Relaxed structures from a DFT study of the reaction N-H* + SiMe3(NMe2) → N-SiMe3* + HNMe2 (first ligand exchange) on β-Si3N4(10-10) with 4.5 NH2 and 4.5 NH per nm²

They can include metastable forms and reference structures, such as a clean host or a free molecule. Learned potentials proposed many of the starting structures, and made any amorphous part.

A slab (C3H38N54Si37), relaxed in r2SCAN+rVV10 with the first 48 atoms held:
132
Lattice="11.5584 0 0 -1.5723 11.451 0 0 0 27.5" pbc="T T F"
H 10.956 0.417 6
H 8.768 2.326 6
H 6.58 4.234 6
H 4.391 6.142 6
H 2.203 8.051 6
H 0.014 9.96 6
H 4.838 0.961 7.159
H 2.649 2.87 7.159
H 0.461 4.778 7.159
H 9.831 6.686 7.159
H 7.642 8.595 7.159
H 5.454 10.504 7.159
Si 10.872 0.317 7.477
Si 8.683 2.225 7.477
Si 6.495 4.134 7.477
Si 4.306 6.042 7.477
Si 2.118 7.951 7.477
Si -0.071 9.859 7.477
N 5.232 0.477 7.956
N 9.247 0.663 7.975
N 3.044 2.386 7.956
N 7.058 2.571 7.975
N 0.855 4.294 7.956
N 4.87 4.48 7.975
N 10.225 6.203 7.956
N 2.681 6.388 7.975
N 8.037 8.111 7.956
N 0.493 8.297 7.975
N 5.848 10.02 7.956
N 9.863 10.205 7.975
N 0.355 1.511 8.179
N 9.725 3.42 8.179
N 7.536 5.328 8.179
N 5.348 7.237 8.179
N 3.159 9.145 8.179
N 0.971 11.054 8.179
Si 1.998 1.186 8.629
Si -0.19 3.095 8.629
Si 9.18 5.004 8.629
Si 6.991 6.912 8.629
Si 4.802 8.82 8.629
Si 2.614 10.729 8.629
Si 6.138 1.516 8.997
Si 3.95 3.425 8.997
Si 1.761 5.333 8.997
Si -0.427 7.242 8.997
Si 8.943 9.15 8.997
Si 6.754 11.059 8.997
N 7.253 0.604 9.939
N 5.062 2.508 9.945
N 2.873 4.413 9.94
N 0.684 6.33 9.944
N 10.062 8.235 9.946
N 7.861 10.139 9.94
N 2.124 1.265 10.36
N -0.061 3.177 10.36
N 9.309 5.088 10.359
N 7.118 6.994 10.361
N 4.923 8.894 10.361
N 2.737 10.804 10.362
Si 3.241 0.344 11.314
Si 1.055 2.255 11.313
Si 10.428 4.167 11.311
Si 8.24 6.077 11.311
Si 6.047 7.981 11.314
Si 3.859 9.887 11.314
Si 7.377 0.733 11.663
Si 5.187 2.638 11.669
Si 2.996 4.543 11.663
Si 0.808 6.465 11.669
Si 10.19 8.366 11.674
Si 7.988 10.271 11.662
N 9.011 0.399 12.135
N 6.822 2.308 12.141
N 4.631 4.215 12.141
N 2.443 6.123 12.109
N 9.624 9.942 12.113
N 0.268 8.041 12.181
N 4.146 1.425 12.304
N 1.957 3.334 12.308
N -0.228 5.245 12.306
N 9.149 7.151 12.306
N 6.951 9.059 12.305
N 4.77 10.968 12.289
N 0.166 1.218 12.382
N 9.536 3.127 12.374
N 7.347 5.037 12.377
N 5.158 6.945 12.39
N 2.979 8.853 12.403
N 0.78 10.765 12.39
Si 10.091 1.549 12.849
Si 7.905 3.459 12.847
Si 3.518 7.258 12.835
Si -0.861 11.084 12.839
Si 5.715 5.364 12.851
Si 1.356 9.204 12.901
H 4.497 0.988 13.146
H 2.338 2.878 13.127
H 0.157 4.784 13.121
H 9.52 6.696 13.13
H 7.315 8.617 13.14
H 5.138 10.527 13.121
N 3.398 6.887 14.521
N -0.988 10.763 14.531
N 10.025 1.283 14.556
N 7.851 3.192 14.555
N 5.665 5.087 14.558
N 1.307 9.062 14.623
H 9.121 1.544 14.941
H 6.941 3.434 14.938
H 4.747 5.295 14.938
H 2.455 7.008 14.874
H 0.32 9.124 14.885
H 4.558 9.42 14.923
H 9.633 10.971 14.865
H 4.006 11.089 14.863
H 10.748 1.757 15.083
H 8.556 3.702 15.074
H 6.356 5.606 15.086
H 4.021 7.399 15.132
H -0.337 11.279 15.108
C 4 10.18 15.47
H 3.039 0.645 15.886
Si 2.248 9.714 15.932
H 4.549 10.406 16.389
C 1.513 11.297 16.633
H 2.773 7.559 17.133
H 0.515 11.154 17.053
H 3.725 0.207 17.444
C 2.245 8.489 17.353
H 1.218 8.224 17.616
H 2.706 8.93 18.24

A slab (C3H38N54Si37), relaxed in r2SCAN+rVV10 with the first 48 atoms held:
132
Lattice="11.5584 0 0 -1.5723 11.451 0 0 0 27.5" pbc="T T F"
H 10.956 0.417 6
H 8.768 2.326 6
H 6.58 4.234 6
H 4.391 6.142 6
H 2.203 8.051 6
H 0.014 9.96 6
H 4.838 0.961 7.159
H 2.649 2.87 7.159
H 0.461 4.778 7.159
H 9.831 6.686 7.159
H 7.642 8.595 7.159
H 5.454 10.504 7.159
Si 10.872 0.317 7.477
Si 8.683 2.225 7.477
Si 6.495 4.134 7.477
Si 4.306 6.042 7.477
Si 2.118 7.951 7.477
Si -0.071 9.859 7.477
N 5.232 0.477 7.956
N 9.247 0.663 7.975
N 3.044 2.386 7.956
N 7.058 2.571 7.975
N 0.855 4.294 7.956
N 4.87 4.48 7.975
N 10.225 6.203 7.956
N 2.681 6.388 7.975
N 8.037 8.111 7.956
N 0.493 8.297 7.975
N 5.848 10.02 7.956
N 9.863 10.205 7.975
N 0.355 1.511 8.179
N 9.725 3.42 8.179
N 7.536 5.328 8.179
N 5.348 7.237 8.179
N 3.159 9.145 8.179
N 0.971 11.054 8.179
Si 1.998 1.186 8.629
Si -0.19 3.095 8.629
Si 9.18 5.004 8.629
Si 6.991 6.912 8.629
Si 4.802 8.82 8.629
Si 2.614 10.729 8.629
Si 6.138 1.516 8.997
Si 3.95 3.425 8.997
Si 1.761 5.333 8.997
Si -0.427 7.242 8.997
Si 8.943 9.15 8.997
Si 6.754 11.059 8.997
N 7.25 0.6 9.941
N 5.06 2.507 9.945
N 2.872 4.412 9.942
N 0.684 6.33 9.943
N 10.063 8.238 9.947
N 7.866 10.141 9.944
N 2.121 1.258 10.36
N -0.059 3.184 10.356
N 9.311 5.093 10.357
N 7.119 6.998 10.359
N 4.921 8.895 10.362
N 2.734 10.8 10.362
Si 3.236 0.336 11.317
Si 1.048 2.25 11.306
Si 10.421 4.163 11.306
Si 8.237 6.076 11.308
Si 6.048 7.984 11.312
Si 3.853 9.884 11.316
Si 7.37 0.725 11.667
Si 5.182 2.633 11.671
Si 2.993 4.533 11.666
Si 0.8 6.449 11.666
Si 10.181 8.369 11.675
Si 7.996 10.271 11.672
N 9.001 0.392 12.141
N 6.813 2.3 12.145
N 4.626 4.21 12.149
N 2.434 6.112 12.115
N 9.634 9.943 12.138
N 0.255 8.019 12.183
N 0.143 1.214 12.349
N 4.136 1.424 12.297
N 1.946 3.328 12.309
N -0.234 5.233 12.316
N 9.147 7.144 12.31
N 6.958 9.053 12.306
N 4.762 10.961 12.296
N 9.522 3.121 12.353
N 7.341 5.032 12.361
N 5.154 6.943 12.377
N 2.966 8.848 12.403
N 0.783 10.75 12.397
Si 10.081 1.549 12.84
Si 7.899 3.456 12.838
Si 5.714 5.363 12.846
Si 3.514 7.253 12.823
Si 1.335 9.185 12.885
Si -0.855 11.115 12.868
H 2.313 2.872 13.135
H 0.212 4.723 13.07
H 9.564 6.651 13.091
H 7.329 8.601 13.132
H 5.121 10.529 13.136
H 4.435 1.028 13.178
N 10.035 1.307 14.545
N 7.858 3.2 14.548
N 3.421 6.864 14.507
N 5.687 5.095 14.554
N 1.233 8.978 14.614
N -0.882 11.071 14.572
H 3.722 11.068 14.839
H 9.143 1.574 14.947
H 6.953 3.448 14.938
H 4.778 5.32 14.946
H 2.478 6.886 14.868
H 0.473 8.357 14.866
H 4.428 9.47 15.01
H -0.304 10.369 15.003
H 9.772 11.171 15.01
H 10.787 1.749 15.06
H 8.573 3.706 15.057
H 6.395 5.608 15.067
H 4.002 7.414 15.125
C 3.801 10.209 15.51
Si 2.103 9.603 15.998
H 2.76 0.473 16.187
H 4.325 10.551 16.407
C 1.282 11.059 16.843
H 2.711 7.363 17.039
H 0.282 10.827 17.216
C 2.163 8.265 17.312
H 1.146 7.961 17.58
H 1.896 11.341 17.704
H 2.617 8.666 18.222
